Relaxed point defects in CrTa3C4 (R-3m)

Each is one defect in a periodic cell, named by the atoms that it adds and removes. Nearby atoms may have rearranged, and its site needn't be the most stable one. Unless it was free, the lattice is the bulk crystal's, which may come from another functional.

One interstitial H atom (C12Cr3HTa9, net moment 7 μB), relaxed in r2SCAN with the lattice free:
25
Lattice="-4.7243 -2.7266 -0.0002 0 -5.4532 -0.0005 0 -1.8168 10.0507" pbc="T T T"
Cr -3.066 -5.513 0.039
Cr -0.001 -5.368 0.038
Cr -1.659 -2.787 0.039
C -1.569 -6.379 1.186
C -3.156 -3.653 1.186
C -0.001 -3.641 1.183
Ta -3.152 -7.284 2.436
Ta -1.574 -4.557 2.436
Ta -0.001 -1.834 2.44
C -3.149 -5.467 3.734
C -0.001 -5.464 3.735
C -1.576 -2.74 3.734
Ta -1.578 -6.374 5.027
Ta -3.147 -3.647 5.028
Ta -0.001 -3.647 5.053
C -3.157 -7.279 6.323
C -1.569 -4.552 6.323
C -0.001 -1.838 6.325
Ta -0.001 -5.499 7.605
Ta -3.119 -5.449 7.609
Ta -1.606 -2.722 7.609
C -0.001 -3.646 8.825
C -1.575 -6.374 8.873
C -3.15 -3.647 8.873
H -0.001 -3.648 9.944
